Relaxed structures: CsBa2PI2

In CsBa2PI2, one I atom in 8 was replaced by S or Te. All runs used one cell of 24 atoms, in which the atoms and the lattice relaxed.

CsBa2PI2 (P-6m2), relaxed in r2SCAN (VASP):
{"group": "P-6m2", "cell": {"a": 4.715, "c": 13.873}, "sites": [["Ba", "2h", "1/3", "2/3", 0.1266], ["Cs", "1d", "1/3", "2/3", 0.5], ["I", "2i", "2/3", "1/3", 0.3102], ["P", "1a", 0, 0, 0]]}

S substituting for I in CsBa2PI2 (P-6m2), 1 in 8, spin-polarized, relaxed in r2SCAN (VASP):
{"group": "P3m1", "cell": {"a": 9.433, "c": 13.579}, "sites": [["Ba", "1b", "1/3", "2/3", 0.134], ["Ba", "1b", "1/3", "2/3", 0.873], ["Ba", "3d", 0.3036, 0.1518, 0.8539], ["Ba", "3d", 0.3333, 0.1666, 0.126], ["Cs", "1b", "1/3", "2/3", 0.4964], ["Cs", "3d", 0.304, 0.152, 0.5151], ["I", "1a", 0, 0, 0.3038], ["I", "3d", 0.0053, 0.5027, 0.6897], ["I", "3d", 0.5044, 0.0087, 0.3137], ["P", "1c", "2/3", "1/3", 0.9903], ["P", "3d", 0.1673, 0.3346, 0.0006], ["S", "1a", 0, 0, 0.7059]]}

S substituting for I in CsBa2PI2 (P-6m2), 1 in 8, spin-polarized, relaxed in LDA (GPAW):
{"group": "P3m1", "cell": {"a": 9.161, "c": 13.167}, "sites": [["Ba", "1b", "1/3", "2/3", 0.1377], ["Ba", "1b", "1/3", "2/3", 0.8712], ["Ba", "3d", 0.307, 0.1535, 0.8529], ["Ba", "3d", 0.3357, 0.1679, 0.128], ["Cs", "1b", "1/3", "2/3", 0.4959], ["Cs", "3d", 0.303, 0.1515, 0.5143], ["I", "1a", 0, 0, 0.3038], ["I", "3d", 0.0059, 0.503, 0.6877], ["I", "3d", 0.5056, 0.0112, 0.3162], ["P", "1c", "2/3", "1/3", 0.9881], ["P", "3d", 0.1675, 0.335, 0.0012], ["S", "1a", 0, 0, 0.7023]]}

Te substituting for I in CsBa2PI2 (P-6m2), 1 in 8, spin-polarized, relaxed in r2SCAN (VASP):
{"group": "P3m1", "cell": {"a": 9.462, "c": 13.78}, "sites": [["Ba", "1b", "1/3", "2/3", 0.1314], ["Ba", "1b", "1/3", "2/3", 0.8722], ["Ba", "3d", 0.3175, 0.1588, 0.862], ["Ba", "3d", 0.3309, 0.1655, 0.128], ["Cs", "1b", "1/3", "2/3", 0.5017], ["Cs", "3d", 0.3273, 0.1637, 0.5056], ["I", "1a", 0, 0, 0.3056], ["I", "3d", 0.0019, 0.5009, 0.693], ["I", "3d", 0.5009, 0.0019, 0.3092], ["P", "1c", "2/3", "1/3", 0.997], ["P", "3d", 0.1677, 0.3354, 0.002], ["Te", "1a", 0, 0, 0.6922]]}

Te substituting for I in CsBa2PI2 (P-6m2), 1 in 8, spin-polarized, relaxed in LDA (GPAW):
{"group": "P3m1", "cell": {"a": 9.188, "c": 13.35}, "sites": [["Ba", "1b", "1/3", "2/3", 0.1336], ["Ba", "1b", "1/3", "2/3", 0.8702], ["Ba", "3d", 0.3206, 0.1603, 0.8619], ["Ba", "3d", 0.3331, 0.1666, 0.1296], ["Cs", "1b", "1/3", "2/3", 0.5015], ["Cs", "3d", 0.3279, 0.1639, 0.5047], ["I", "1a", 0, 0, 0.307], ["I", "3d", 0.0018, 0.5009, 0.6909], ["I", "3d", 0.5009, 0.0018, 0.3112], ["P", "1c", "2/3", "1/3", 0.9956], ["P", "3d", 0.1675, 0.335, 0.0022], ["Te", "1a", 0, 0, 0.6906]]}
